Relaxed structures: Fm-3m NbN(100) on P21 HfZrO4(001) [ferroelectric hafnia (100)]

5 cells of NbN(100) on 2 of HfZrO4(001), with [01-3] along [110]; the film is strained by +2.8% and +2.3% in the plane and −0.7% along its normal. The learned potential PET-MAD placed the film on the substrate, for up to three pairs of terminations. DFT then relaxed up to 6 Å on each side of the interface, with the rest of the substrate held and the rest of the film rigid, and the same atoms of each slab alone.

The interface (16 Hf, 30 N, 30 Nb, 64 O and 16 Zr atoms), relaxed in r2SCAN+rVV10:
156
Lattice="5.0394 5.0603 0 -5.0394 5.0603 0 0 0 48" pbc="T T F"
O 0.007 1.216 7.381
O 0.007 6.276 7.381
O -2.554 3.902 7.571
O 2.485 3.902 7.571
Hf 1.207 2.496 8.311
Hf 1.207 7.556 8.311
Hf -1.23 5.092 8.493
Hf 3.81 5.092 8.493
O -2.33 6.633 9.178
O 2.71 6.633 9.178
O 0.101 3.769 9.419
O 0.101 8.83 9.419
O 0.096 1.246 9.965
O 0.096 6.306 9.965
O -2.263 4.206 10.306
O 2.776 4.206 10.306
Zr -1.208 2.51 10.921
Zr -1.208 7.57 10.921
Zr -3.85 5.065 11.213
Zr 1.189 5.065 11.213
O -2.867 6.83 11.803
O 2.172 6.829 11.803
O -0.178 3.786 12.236
O -0.178 8.846 12.236
O -0.197 1.26 12.54
O -0.196 6.321 12.54
O -2.868 4.335 13.019
O 2.172 4.335 13.019
Hf 1.163 2.516 13.541
Hf 1.163 7.576 13.541
Hf -1.169 5.046 13.876
Hf 3.87 5.046 13.876
O -2.179 6.865 14.398
O 2.861 6.865 14.398
O 0.201 3.782 14.924
O 0.201 8.843 14.924
O 0.192 1.254 15.093
O 0.192 6.314 15.093
O -2.145 4.362 15.636
O 2.894 4.362 15.636
Zr -1.181 2.51 16.167
Zr -1.181 7.57 16.167
Zr -3.864 5.04 16.497
Zr 1.175 5.04 16.497
O -2.9 6.892 17.027
O 2.14 6.892 17.027
O -0.198 3.784 17.57
O -0.198 8.844 17.57
O -0.207 1.252 17.74
O -0.206 6.313 17.74
O -2.866 4.335 18.266
O 2.173 4.335 18.266
Hf 1.164 2.516 18.788
Hf 1.164 7.576 18.788
Hf -1.168 5.046 19.123
Hf 3.871 5.046 19.123
O -2.177 6.865 19.645
O 2.862 6.865 19.645
O 0.202 3.782 20.171
O 0.202 8.843 20.171
O 0.193 1.254 20.34
O 0.193 6.314 20.34
O -2.144 4.362 20.883
O 2.895 4.362 20.883
Zr -1.18 2.51 21.414
Zr -1.18 7.57 21.414
Zr -3.863 5.04 21.744
Zr 1.176 5.04 21.744
O -2.899 6.892 22.274
O 2.141 6.892 22.274
O -0.185 3.801 22.742
O -0.18 8.854 22.8
O -0.201 6.324 22.94
O -0.258 1.274 23.005
O 2.158 4.338 23.521
O -2.845 4.284 23.625
Hf 1.094 2.517 24.052
Hf 1.123 7.58 24.055
Hf -1.099 5.082 24.255
Hf 3.828 5.115 24.462
O -2.232 6.736 24.865
O 2.65 6.744 25.168
O -0.164 3.654 25.27
O 0.087 8.846 25.396
O 0.311 1.228 25.582
O 0.136 6.281 25.561
O 2.712 4.233 26.093
Zr -1.475 7.561 26.564
Zr 1.767 6.048 27.032
Zr -0.332 2.767 27.135
Zr -4.063 4.776 27.189
O -2.221 3.676 27.329
O -3.133 6.688 27.518
O 3.966 5.885 27.612
O 0.274 7.752 27.621
O 0.655 4.526 27.657
N 3.029 3.575 29.4
N -4.141 4.789 29.373
N 1.942 6.619 29.377
N -0.152 2.624 29.474
Nb -2.202 3.719 29.654
Nb 0.93 4.558 29.731
Nb 3.76 5.504 29.668
N -1.061 5.684 29.681
Nb -3.039 6.832 29.673
Nb 0.078 7.712 29.723
Nb 0.12 2.699 31.649
Nb -4.095 4.48 31.599
Nb 2.836 3.64 31.687
Nb 1.91 6.73 31.667
N -2.01 3.524 31.822
Nb -1.281 5.561 31.785
N 3.982 5.66 31.762
N -3.14 6.572 31.83
N 0.848 4.793 31.882
N -0.215 7.596 31.864
N -4.079 4.794 33.839
N -0.262 2.636 33.871
N 3.086 3.663 33.904
N 1.952 6.501 33.919
Nb -2.356 3.57 33.99
Nb 0.954 4.415 33.989
N -1.126 5.64 34.012
Nb 4.075 5.667 33.97
Nb -3.198 6.894 34.014
Nb 0.104 7.756 33.998
Nb -0.115 2.565 36.113
N -2.131 3.577 36.113
Nb 2.909 3.577 36.113
Nb -4.146 4.589 36.113
N 0.893 4.589 36.113
Nb -1.123 5.601 36.113
N 3.916 5.601 36.113
N -3.139 6.613 36.113
Nb 1.901 6.613 36.113
N -0.115 7.625 36.113
N -0.124 2.579 38.263
N 2.9 3.591 38.263
N -4.156 4.603 38.263
N -1.132 5.615 38.263
N 1.892 6.627 38.263
Nb -2.138 3.59 38.417
Nb 0.886 4.602 38.417
Nb 3.909 5.614 38.417
Nb -3.146 6.627 38.417
Nb -0.122 7.639 38.417
Nb -0.117 2.571 40.334
Nb 2.907 3.583 40.334
Nb -4.148 4.595 40.334
Nb -1.125 5.607 40.334
Nb 1.899 6.619 40.334
N -2.137 3.583 40.598
N 0.887 4.595 40.598
N 3.91 5.608 40.598
N -3.145 6.62 40.598
N -0.121 7.632 40.598

The strained slab of Fm-3m NbN(100) alone (30 N and 30 Nb atoms), relaxed in r2SCAN+rVV10:
60
Lattice="5.0394 5.0603 0 -5.0394 5.0603 0 0 0 25.6" pbc="T T F"
N -0.303 2.519 7.127
N -4.272 4.56 7.223
N 1.798 6.472 7.178
N 2.819 3.526 7.285
N -1.28 5.57 7.297
Nb -2.352 3.479 7.494
Nb 0.723 4.419 7.483
Nb 3.835 5.603 7.465
Nb -3.322 6.647 7.51
Nb -0.125 7.537 7.501
Nb -0.093 2.532 9.414
Nb 1.712 6.731 9.416
Nb 2.615 3.439 9.485
Nb -4.236 4.383 9.481
Nb -1.108 5.534 9.474
N 3.786 5.557 9.48
N -2.106 3.563 9.566
N 0.84 4.65 9.579
N -3.199 6.386 9.574
N -0.382 7.59 9.591
N -0.371 2.522 11.626
N 1.723 6.395 11.619
Nb -2.451 3.433 11.748
N 2.981 3.55 11.675
N -4.3 4.695 11.68
N -1.226 5.529 11.745
Nb -3.286 6.742 11.75
Nb 0.862 4.266 11.771
Nb 3.719 5.677 11.767
Nb -0.007 7.623 11.764
Nb -0.199 2.488 13.869
N -2.215 3.5 13.869
Nb 2.824 3.5 13.869
Nb -4.231 4.512 13.869
N 0.809 4.512 13.869
Nb -1.207 5.524 13.869
N 3.832 5.524 13.869
N -3.223 6.536 13.869
Nb 1.817 6.536 13.869
N -0.199 7.548 13.869
N -0.208 2.502 16.019
N 2.816 3.514 16.019
N -4.24 4.526 16.019
N -1.216 5.538 16.019
N 1.808 6.55 16.019
Nb -2.222 3.514 16.174
Nb 0.801 4.526 16.174
Nb 3.825 5.538 16.174
Nb -3.23 6.55 16.174
Nb -0.207 7.562 16.174
Nb -0.201 2.494 18.09
Nb 2.823 3.506 18.09
Nb -4.232 4.518 18.09
Nb -1.209 5.53 18.09
Nb 1.815 6.543 18.09
N -2.221 3.507 18.354
N 0.803 4.519 18.354
N 3.826 5.531 18.354
N -3.229 6.543 18.354
N -0.205 7.555 18.354

The interface (16 Hf, 30 N, 30 Nb, 64 O and 16 Zr atoms), relaxed in r2SCAN+rVV10:
156
Lattice="5.0394 5.0603 0 -5.0394 5.0603 0 0 0 48" pbc="T T F"
O -0.033 1.251 7.393
O -0.033 6.311 7.393
O -2.488 3.938 7.567
O 2.551 3.938 7.567
Zr -1.22 2.526 8.35
Zr -1.22 7.587 8.35
Zr -3.819 5.111 8.501
Zr 1.22 5.111 8.501
O -2.753 6.674 9.204
O 2.286 6.674 9.204
O -0.081 3.786 9.474
O -0.081 8.847 9.474
O -0.124 1.265 9.997
O -0.124 6.325 9.997
O -2.727 4.186 10.321
O 2.312 4.186 10.321
Hf 1.201 2.529 10.928
Hf 1.201 7.589 10.928
Hf -1.18 5.081 11.246
Hf 3.86 5.081 11.246
O -2.212 6.807 11.822
O 2.828 6.807 11.822
O 0.189 3.791 12.231
O 0.189 8.852 12.231
O 0.182 1.266 12.548
O 0.182 6.327 12.548
O -2.145 4.362 13.034
O 2.894 4.362 13.034
Zr -1.181 2.51 13.565
Zr -1.181 7.57 13.565
Zr -3.864 5.04 13.895
Zr 1.175 5.04 13.895
O -2.9 6.892 14.425
O 2.14 6.892 14.425
O -0.198 3.784 14.968
O -0.198 8.844 14.968
O -0.207 1.252 15.138
O -0.206 6.313 15.138
O -2.866 4.335 15.664
O 2.173 4.335 15.664
Hf 1.164 2.516 16.185
Hf 1.164 7.576 16.185
Hf -1.168 5.046 16.521
Hf 3.871 5.046 16.521
O -2.177 6.865 17.043
O 2.862 6.865 17.043
O 0.202 3.782 17.569
O 0.202 8.843 17.569
O 0.193 1.254 17.738
O 0.193 6.314 17.738
O -2.144 4.362 18.281
O 2.895 4.362 18.281
Zr -1.18 2.51 18.811
Zr -1.18 7.57 18.811
Zr -3.863 5.04 19.142
Zr 1.176 5.04 19.142
O -2.899 6.892 19.672
O 2.141 6.892 19.672
O -0.196 3.784 20.215
O -0.196 8.844 20.215
O -0.205 1.252 20.385
O -0.205 6.313 20.385
O -2.865 4.335 20.91
O 2.174 4.335 20.91
Hf 1.165 2.516 21.432
Hf 1.165 7.576 21.432
Hf -1.167 5.046 21.768
Hf 3.872 5.046 21.768
O -2.176 6.865 22.29
O 2.863 6.865 22.29
O 0.191 8.861 22.747
O 0.194 3.792 22.816
O 0.189 1.266 22.943
O 0.242 6.337 23.007
O 2.91 4.373 23.54
O -2.158 4.303 23.63
Zr -1.131 2.506 24.077
Zr -1.104 7.588 24.077
Zr -3.923 5.078 24.266
Zr 1.207 5.113 24.481
O -2.837 6.768 24.87
O 2.381 6.744 25.221
O 0.202 8.71 25.299
O -0.089 3.788 25.455
O -0.145 1.206 25.602
O -0.333 6.306 25.624
O 2.358 4.212 26.109
Hf 1.488 2.491 26.573
Hf 3.275 6.01 27.044
Hf 0.37 7.82 27.143
Hf -0.967 4.748 27.227
O -2.8 3.648 27.329
O -1.985 6.588 27.538
O 1.075 5.864 27.6
O -0.221 2.649 27.653
O 4.346 4.461 27.676
N 3.126 6.609 29.328
N -0.851 4.648 29.359
N 2.019 3.512 29.539
N 0.127 7.662 29.47
N -3.96 5.555 29.579
Nb 0.142 2.324 29.705
Nb -2.884 3.769 29.654
Nb 3.982 4.556 29.739
Nb 1.227 5.639 29.702
Nb -1.907 6.581 29.717
Nb -1.097 4.667 31.602
Nb 3.09 6.449 31.623
Nb 2.137 3.721 31.745
Nb 0.062 7.439 31.692
N 0.06 2.562 31.781
N -2.98 3.433 31.797
Nb -3.807 5.551 31.796
N 4.258 4.5 31.862
N 0.986 5.514 31.863
N -1.977 6.731 31.888
N -0.776 4.612 33.842
N 2.068 3.355 33.943
N 3.112 6.709 33.867
Nb -0.046 2.658 33.991
Nb -2.856 3.715 34.002
Nb 3.916 4.576 33.999
Nb 1.346 5.491 34.013
N -4.101 5.605 33.972
Nb -1.958 6.338 34.002
N 0.095 7.571 33.978
N 0.069 2.481 36.123
N -2.954 3.493 36.123
Nb 2.085 3.493 36.123
Nb -0.939 4.505 36.123
N 4.101 4.505 36.123
Nb -3.962 5.517 36.123
N 1.077 5.517 36.123
N -1.947 6.529 36.123
Nb 3.093 6.529 36.123
Nb 0.069 7.541 36.123
N 2.094 3.507 38.273
N -0.93 4.519 38.273
N -3.953 5.531 38.273
N 3.102 6.543 38.273
N 0.078 7.555 38.273
Nb 0.077 2.495 38.428
Nb -2.947 3.507 38.428
Nb 4.108 4.519 38.428
Nb 1.085 5.531 38.428
Nb -1.939 6.543 38.428
Nb 2.087 3.499 40.344
Nb -0.937 4.511 40.344
Nb -3.961 5.524 40.344
Nb 3.095 6.535 40.344
Nb 0.071 7.548 40.344
N 0.075 2.488 40.608
N -2.948 3.5 40.608
N 4.107 4.512 40.608
N 1.083 5.524 40.608
N -1.941 6.536 40.608
